Relaxed surfaces of Mn7Bi15Ca38N15 (P4/mmm)

Miller indices refer to the conventional cell with roughly a = 4.9 Å, c = 67.8 Å. A slab's termination, or an adsorbate's site, needn't be the most stable one. Unless it was free, the lattice is the bulk crystal's, which may come from another functional.

A (001) slab (30 Bi, 76 Ca, 14 Mn and 30 N atoms, net moment 1 μB), relaxed in r2SCAN+rVV10 with the first 124 atoms held:
150
Lattice="4.9137 0 0 0 9.837 0 0 0 80.4242" pbc="T T F"
Bi 2.457 2.459 12.331
Bi 2.457 7.378 12.331
Ca 0 0 12.357
Ca 0 4.918 12.357
N 0 0 14.829
Ca 2.457 0 14.782
Ca 0 2.459 14.779
N 0 4.918 14.829
Ca 2.457 4.918 14.782
Ca 0 7.378 14.779
Mn 0 0 16.858
Bi 2.457 2.459 16.85
Mn 0 4.918 16.858
Bi 2.457 7.378 16.85
N 0 0 18.895
Ca 2.457 0 18.925
Ca 0 2.459 18.928
N 0 4.918 18.895
Ca 2.457 4.918 18.925
Ca 0 7.378 18.928
Ca 0 0 21.353
Bi 2.457 2.459 21.352
Ca 0 4.918 21.353
Bi 2.457 7.378 21.352
N 0 0 23.816
Ca 2.457 0 23.781
Ca 0 2.459 23.778
N 0 4.918 23.816
Ca 2.457 4.918 23.781
Ca 0 7.378 23.778
Mn 0 0 25.852
Bi 2.457 2.459 25.852
Mn 0 4.918 25.852
Bi 2.457 7.378 25.852
N 0 0 27.889
Ca 2.457 0 27.923
Ca 0 2.459 27.926
N 0 4.918 27.889
Ca 2.457 4.918 27.923
Ca 0 7.378 27.926
Ca 0 0 30.351
Bi 2.457 2.459 30.351
Ca 0 4.918 30.351
Bi 2.457 7.378 30.351
N 0 0 32.813
Ca 2.457 0 32.779
Ca 0 2.459 32.776
N 0 4.918 32.813
Ca 2.457 4.918 32.779
Ca 0 7.378 32.776
Mn 0 0 34.849
Bi 2.457 2.459 34.849
Mn 0 4.918 34.849
Bi 2.457 7.378 34.849
N 0 0 36.886
Ca 2.457 0 36.92
Ca 0 2.459 36.923
N 0 4.918 36.886
Ca 2.457 4.918 36.92
Ca 0 7.378 36.923
Ca 0 0 39.348
Bi 2.457 2.459 39.348
Ca 0 4.918 39.348
Bi 2.457 7.378 39.348
N 0 0 41.81
Ca 2.457 0 41.776
Ca 0 2.459 41.773
N 0 4.918 41.81
Ca 2.457 4.918 41.776
Ca 0 7.378 41.773
Mn 0 0 43.847
Bi 2.457 2.459 43.847
Mn 0 4.918 43.847
Bi 2.457 7.378 43.847
N 0 0 45.883
Ca 2.457 0 45.918
Ca 0 2.459 45.921
N 0 4.918 45.883
Ca 2.457 4.918 45.918
Ca 0 7.378 45.921
Ca 0 0 48.346
Bi 2.457 2.459 48.346
Ca 0 4.918 48.346
Bi 2.457 7.378 48.346
N 0 0 50.808
Ca 2.457 0 50.773
Ca 0 2.459 50.77
N 0 4.918 50.808
Ca 2.457 4.918 50.773
Ca 0 7.378 50.77
Mn 0 0 52.844
Bi 2.457 2.459 52.844
Mn 0 4.918 52.844
Bi 2.457 7.378 52.844
N 0 0 54.881
Ca 2.457 0 54.915
Ca 0 2.459 54.918
N 0 4.918 54.881
Ca 2.457 4.918 54.915
Ca 0 7.378 54.918
Ca 0 0 57.343
Bi 2.457 2.459 57.343
Ca 0 4.918 57.343
Bi 2.457 7.378 57.343
N 0 0 59.805
Ca 2.457 0 59.771
Ca 0 2.459 59.768
N 0 4.918 59.805
Ca 2.457 4.918 59.771
Ca 0 7.378 59.768
Mn 0 0 61.841
Bi 2.457 2.459 61.842
Mn 0 4.918 61.841
Bi 2.457 7.378 61.842
N 0 0 63.878
Ca 2.457 0 63.913
Ca 0 2.459 63.916
N 0 4.918 63.878
Ca 2.457 4.918 63.913
Ca 0 7.378 63.916
Ca 0 0 66.34
Bi 2.457 2.459 66.342
Ca 0 4.918 66.34
Bi 2.457 7.378 66.342
Ca 0 0 7.53
Ca 0 4.918 7.53
Bi 2.457 2.459 7.611
Bi 2.457 7.378 7.611
N 0 0 9.931
Ca 2.457 0 9.903
Ca 0 2.459 9.904
N 0 4.918 9.931
Ca 2.457 4.918 9.903
Ca 0 7.378 9.904
N 0 0 68.762
Ca 2.457 0 68.761
Ca 0 2.461 68.76
N 0 4.918 68.757
Ca 2.457 4.918 68.766
Ca 0 7.376 68.76
Mn 0 0 70.805
Mn 0 4.918 70.804
Bi 2.457 2.458 70.886
Bi 2.457 7.379 70.886
N 0 4.918 72.75
N 0 0 72.756
Ca 2.457 0 72.937
Ca 0 2.462 72.948
Ca 2.457 4.918 72.948
Ca 0 7.375 72.948

A (001) slab (30 Bi, 76 Ca, 14 Mn and 30 N atoms), relaxed in r2SCAN+rVV10:
150
Lattice="4.9137 0 0 0 9.837 0 0 0 82.8463" pbc="T T F"
Ca 2.457 4.524 7.549
N 0 5.036 7.637
Ca 0 7.142 7.681
Bi 2.457 7.499 9.763
Ca 0 4.609 9.889
Bi 2.457 2.403 10.009
Ca 0 0.205 10.061
Ca 0 7.36 12.244
Ca 2.457 4.907 12.325
N 0 0.007 12.385
Ca 2.457 0.025 12.372
Ca 0 2.486 12.448
N 0 4.93 12.414
Mn 0 4.966 14.429
Bi 2.457 7.383 14.383
Mn 0 9.809 14.428
Bi 2.457 2.47 14.459
Ca 2.457 0.003 16.495
Ca 0 2.469 16.502
N 0 4.937 16.471
Ca 2.457 4.931 16.496
Ca 0 7.384 16.498
N 0 9.834 16.461
Ca 0 0.007 18.924
Bi 2.457 2.466 18.928
Ca 0 4.927 18.923
Bi 2.457 7.387 18.917
Ca 0 2.467 21.349
Ca 0 7.385 21.348
N 0 0.007 21.386
Ca 2.457 0.009 21.351
N 0 4.927 21.388
Ca 2.457 4.924 21.351
Mn 0 0.007 23.423
Bi 2.457 2.466 23.424
Mn 0 4.926 23.423
Bi 2.457 7.385 23.421
N 0 0.007 25.46
Ca 2.457 0.007 25.494
Ca 0 2.467 25.497
N 0 4.926 25.46
Ca 2.457 4.926 25.494
Ca 0 7.385 25.497
Ca 0 0.007 27.922
Bi 2.457 2.466 27.923
Ca 0 4.926 27.922
Bi 2.457 7.385 27.922
Ca 0 2.466 30.348
Ca 0 7.385 30.348
N 0 0.007 30.385
Ca 2.457 0.007 30.351
N 0 4.926 30.385
Ca 2.457 4.925 30.351
Mn 0 0.007 32.422
Bi 2.457 2.466 32.422
Mn 0 4.926 32.422
Bi 2.457 7.385 32.422
N 0 0.007 34.459
Ca 2.457 0.007 34.494
Ca 0 2.466 34.497
N 0 4.926 34.459
Ca 2.457 4.925 34.494
Ca 0 7.385 34.497
Ca 0 0.007 36.922
Bi 2.457 2.466 36.922
Ca 0 4.926 36.922
Bi 2.457 7.385 36.922
Ca 0 2.466 39.348
Ca 0 7.385 39.348
N 0 0.007 39.385
Ca 2.457 0.007 39.351
N 0 4.926 39.385
Ca 2.457 4.926 39.351
Mn 0 0.007 41.423
Bi 2.457 2.466 41.423
Mn 0 4.926 41.423
Bi 2.457 7.385 41.423
N 0 0.007 43.46
Ca 2.457 0.007 43.494
Ca 0 2.467 43.497
N 0 4.926 43.46
Ca 2.457 4.926 43.494
Ca 0 7.385 43.497
Ca 0 0.007 45.923
Bi 2.457 2.467 45.923
Ca 0 4.926 45.923
Bi 2.457 7.385 45.923
Ca 0 2.467 48.349
Ca 0 7.385 48.349
N 0 0.008 48.386
Ca 2.457 0.008 48.351
N 0 4.926 48.386
Ca 2.457 4.926 48.351
Mn 0 0.008 50.423
Bi 2.457 2.467 50.423
Mn 0 4.926 50.423
Bi 2.457 7.385 50.423
N 0 0.008 52.46
Ca 2.457 0.008 52.495
Ca 0 2.467 52.498
N 0 4.926 52.46
Ca 2.457 4.927 52.495
Ca 0 7.386 52.498
Ca 0 0.008 54.923
Bi 2.457 2.468 54.924
Ca 0 4.927 54.923
Bi 2.457 7.386 54.923
Ca 0 2.468 57.349
Ca 0 7.386 57.349
N 0 0.009 57.386
Ca 2.457 0.009 57.352
N 0 4.927 57.386
Ca 2.457 4.927 57.352
Mn 0 0.009 59.423
Bi 2.457 2.468 59.425
Mn 0 4.927 59.423
Bi 2.457 7.387 59.422
N 0 0.01 61.459
Ca 2.457 0.007 61.495
Ca 0 2.468 61.498
N 0 4.927 61.46
Ca 2.457 4.929 61.495
Ca 0 7.387 61.498
Ca 0 0.01 63.924
Bi 2.457 2.47 63.93
Ca 0 4.927 63.923
Bi 2.457 7.386 63.919
Ca 0 2.468 66.349
Ca 0 7.39 66.345
N 0 0.021 66.376
Ca 2.457 0.015 66.351
N 0 4.917 66.387
Ca 2.457 4.924 66.352
Mn 0 0.05 68.419
Mn 0 4.892 68.419
Bi 2.457 7.391 68.388
Bi 2.457 2.466 68.464
N 0 0.014 70.434
Ca 0 7.406 70.4
N 0 4.928 70.462
Ca 2.457 4.946 70.476
Ca 2.457 9.828 70.522
Ca 0 2.444 70.604
Ca 0 5.126 72.787
Bi 2.457 7.324 72.839
Ca 0 9.53 72.959
Bi 2.457 2.584 73.085
N 0 0.12 75.211
Ca 0 2.226 75.167
Ca 2.457 9.445 75.299
